Relaxed structures: ScAs on Ga2AsSb(001)

The contact is strained to fit the semiconductor's face, in one or more orientations, and the learned potential PET-MAD chose the terminations. DFT then relaxed each cell, with the semiconductor's middle held.

A periodic cell with two interfaces (As41Ga36Sb16Sc25), relaxed in r2SCAN:
118
Lattice="8.3514 0 0 0 8.3514 0 0.8236 -1.6911 39.2467" pbc="T T T"
Ga 2.088 2.088 0
Ga 6.264 2.088 0
Ga 2.088 6.264 0
Ga 6.264 6.264 0
Sb 4.176 2.088 1.579
Sb 8.351 2.088 1.579
Sb 4.176 6.264 1.579
Sb 8.351 6.264 1.579
Ga 4.176 0 3.158
Ga 8.351 0 3.158
Ga 4.176 4.176 3.158
Ga 8.351 4.176 3.158
As 2.088 0 4.531
As 6.264 0 4.531
As 2.088 4.176 4.531
As 6.264 4.176 4.531
Ga 2.052 2.07 5.925
Ga 6.267 2.079 5.898
Ga 2.084 6.272 5.899
Ga 6.3 6.28 5.925
Sb 4.173 2.04 7.441
Sb 4.179 6.301 7.442
Sb 8.311 2.042 7.54
Sb 8.392 6.302 7.542
Ga 4.176 4.169 8.916
Ga 4.176 -0.006 9.086
Ga 8.351 4.17 9.06
Ga 8.351 -0.003 9.238
As 2.139 4.178 10.359
As 6.211 4.157 10.361
As 6.191 -0.171 10.58
As 2.16 0.159 10.579
Ga 5.803 2.042 11.618
Ga 2.543 6.293 11.614
Ga 3.161 2.325 11.78
Ga 5.186 6.009 11.778
As 7.459 1.713 13.733
As 0.884 6.618 13.725
As 2.475 3.317 14.035
As 5.87 5.009 14.034
As 4.169 -0.01 14.097
Sc 1.645 0.783 14.172
Sc 8.348 4.165 14.22
Sc 6.695 7.546 14.157
Sc 4.954 2.482 14.324
Sc 3.39 5.847 14.313
As 1.645 0.811 16.841
As 6.697 7.516 16.821
Sc 4.17 -0.013 16.904
Sc 7.501 1.663 16.907
As 5.011 2.503 16.942
Sc 2.496 3.308 16.931
As 8.348 4.163 16.86
Sc 5.845 5.018 16.921
As 3.33 5.821 16.924
Sc 0.842 6.663 16.9
As 4.166 -0.01 19.638
Sc 1.661 0.821 19.64
As 7.51 1.66 19.639
As 5.849 4.998 19.642
Sc 3.337 5.833 19.639
As 0.829 6.666 19.623
Sc 6.677 7.504 19.602
Sc 5.004 2.493 19.666
As 2.498 3.322 19.661
Sc 8.349 4.161 19.658
As 6.666 -0.843 22.336
Sc 4.151 -0.012 22.357
As 1.654 0.841 22.441
Sc 7.505 1.644 22.364
Sc 2.507 3.336 22.379
As 8.357 4.141 22.446
Sc 5.859 4.995 22.36
As 3.345 5.827 22.354
Sc 0.83 6.669 22.366
As 5.007 2.491 22.452
Sc 6.686 -0.891 24.951
Sc 3.321 5.876 24.962
Sc 1.628 0.835 25.106
Sc 5.004 2.492 25.091
Sc 8.38 4.147 25.113
As 0.828 6.668 25.178
As 4.158 0.008 25.258
As 5.851 4.977 25.256
As 7.463 1.607 25.552
As 2.542 3.374 25.553
Ga 3.148 -0.791 27.464
Ga 6.852 5.774 27.464
Ga 7.134 0.023 27.656
Ga 2.873 4.958 27.66
Sb 1.058 0.351 28.867
Sb 8.944 4.625 28.864
Sb 4.962 0.387 29.065
Sb 5.042 4.592 29.069
Ga 0.824 2.489 30.454
Ga 5 2.488 30.632
Ga 0.825 6.663 30.557
Ga 5.001 6.666 30.681
As 7.124 2.437 31.936
As 2.876 2.538 31.935
As 2.885 6.667 31.986
As 7.116 6.659 31.987
Ga 2.896 0.423 33.326
Ga 7.103 4.552 33.326
Ga 7.096 0.38 33.35
Ga 2.903 4.595 33.35
Sb 0.824 0.397 34.92
Sb 4.999 0.397 34.92
Sb 0.824 4.572 34.92
Sb 4.999 4.572 34.92
Ga 0.824 2.485 36.499
Ga 4.999 2.485 36.499
Ga 0.824 6.66 36.499
Ga 4.999 6.66 36.499
As 2.911 2.485 37.873
As 7.087 2.485 37.873
As 2.911 6.66 37.873
As 7.087 6.66 37.873

A periodic cell with two interfaces (As58Ga46Sb24Sc35), relaxed in r2SCAN:
163
Lattice="4.1757 8.3514 0 -8.3514 8.3514 0 -4.5808 2.6406 37.0626" pbc="T T T"
Ga -2.088 2.088 0
Ga -6.264 6.264 0
Ga -2.088 6.264 0
Ga 2.088 6.264 0
Ga -6.264 10.439 0
Ga -2.088 10.439 0
Sb 0 2.088 1.579
Sb -4.176 6.264 1.579
Sb 0 6.264 1.579
Sb -4.176 10.439 1.579
Sb 0 10.439 1.579
Sb -4.176 14.615 1.579
Ga -4.176 4.176 3.158
Ga 0 4.176 3.158
Ga -8.351 8.351 3.158
Ga -4.176 8.351 3.158
Ga 0 8.351 3.158
Ga -4.176 12.527 3.158
As -2.088 4.176 4.531
As -6.264 8.351 4.531
As -2.088 8.351 4.531
As 2.088 8.351 4.531
As -6.264 12.527 4.531
As -2.088 12.527 4.531
Ga -2.161 2.082 5.91
Ga -6.286 6.281 5.908
Ga -2.057 6.265 5.924
Ga -2.154 10.403 5.917
Ga -6.37 10.475 5.87
Ga -6.147 14.601 5.949
Sb -4.316 10.312 7.424
Sb -0.088 2.326 7.474
Sb -4.205 6.23 7.455
Sb 0.095 6.244 7.472
Sb -0.054 10.322 7.525
Sb -4.06 14.814 7.713
Ga -3.783 12.441 8.814
Ga -4.472 4.097 8.996
Ga -4 8.241 9.115
Ga 0.563 8.239 9.095
Ga -7.997 8.841 9.245
Ga -0.351 4.369 9.252
As -2.587 4.503 10.415
As 2.559 8.503 10.607
Ga -2.353 9.279 10.61
As -2.253 11.818 10.551
As -6.26 10.06 10.697
As -0.715 7.513 10.992
Ga -5.177 7.817 11.318
Ga -7.351 12.296 11.287
Ga -2.397 2.337 11.447
As -5.822 13.503 12.735
Sc -2.01 6.036 12.797
As -6.751 6.718 12.775
Sc -7.902 9.249 12.816
Sc -4.689 10.973 12.817
Sc 1.227 7.651 12.908
As -3.332 8.572 12.864
As -0.769 3.431 12.967
As -0.047 10.22 12.969
Sc -1.251 12.659 12.977
As -3.711 5.187 14.763
As -0.416 6.798 14.816
Sc -5.028 7.632 14.774
As -6.266 10.131 14.767
As -2.948 11.819 14.768
Sc -7.468 12.66 14.839
Sc -4.192 14.307 14.775
As -5.411 16.82 14.787
Sc -2.476 2.622 14.872
Sc -1.653 9.35 14.884
As -6.687 6.807 16.74
Sc -2.073 5.97 16.773
As -3.347 8.477 16.764
Sc -7.925 9.306 16.762
As 0.018 10.156 16.813
Sc -4.599 10.974 16.753
As -9.166 11.83 16.805
Sc -1.239 12.671 16.751
As -5.822 13.489 16.772
Sc -7.087 16 16.773
As -3.751 5.139 18.717
As -0.405 6.816 18.733
Sc -5.008 7.641 18.703
Sc -1.667 9.307 18.73
As -6.255 10.153 18.696
As -2.914 11.822 18.683
Sc -7.502 12.668 18.738
Sc -4.161 14.332 18.715
As -5.42 16.836 18.725
Sc -2.489 2.643 18.757
Sc -7.906 9.332 20.634
Sc -4.581 10.988 20.621
Sc -1.263 12.639 20.627
Sc -2.08 5.98 20.663
As -6.67 6.811 20.663
As -3.336 8.467 20.68
As -0.012 10.148 20.713
As -9.153 11.83 20.717
As -5.835 13.51 20.686
Sc -7.088 16 20.665
Sc -2.497 2.638 22.644
As -3.781 5.112 22.606
Sc -5.003 7.626 22.622
As -9.562 8.516 22.613
As -6.205 10.169 22.6
As -2.96 11.81 22.599
Sc -4.163 14.353 22.623
As -0.408 6.814 22.701
Sc -1.711 9.323 22.665
Sc -7.455 12.655 22.672
Sc -2.154 5.883 24.444
Sc -7.013 16.095 24.449
Sc -5.56 4.409 24.457
As -6.671 6.814 24.526
Sc -7.781 9.221 24.459
Sc -4.581 10.988 24.478
As -0.081 10.25 24.565
As -9.093 11.728 24.566
As -3.305 8.429 24.795
As -5.862 13.546 24.795
Sb -5.25 8.879 26.591
Sb -3.916 13.101 26.59
Sb -4.08 4.794 26.924
Sb -9.255 8.838 26.926
Sb -9.471 13.022 26.91
Sb -8.045 17.315 26.909
Ga -4.581 10.99 28.143
Ga -4.623 6.906 28.379
Ga -4.539 15.077 28.38
Ga -8.758 15.17 28.437
Ga -8.909 10.922 28.525
Ga -0.252 11.062 28.525
As -6.674 10.982 29.657
As -2.489 11.004 29.656
As -6.669 6.817 29.789
As -2.533 6.951 29.784
As -6.631 15.036 29.783
As -10.844 10.994 30.02
Ga -6.675 8.933 31.127
Ga -2.487 13.053 31.127
Ga -2.487 9 31.161
Ga -6.675 12.988 31.161
Ga -10.852 13.189 31.193
Ga -6.661 17.15 31.192
Sb -4.581 4.728 32.736
Sb -8.756 8.904 32.736
Sb -4.581 8.904 32.736
Sb -8.756 13.08 32.736
Sb -4.581 13.08 32.736
Sb -8.756 17.256 32.736
Ga -4.581 6.816 34.315
Ga -8.756 10.992 34.315
Ga -4.581 10.992 34.315
Ga -0.405 10.992 34.315
Ga -8.756 15.168 34.315
Ga -4.581 15.168 34.315
As -6.669 6.816 35.689
As -2.493 6.816 35.689
As -10.844 10.992 35.689
As -6.669 10.992 35.689
As -2.493 10.992 35.689
As -6.669 15.168 35.689
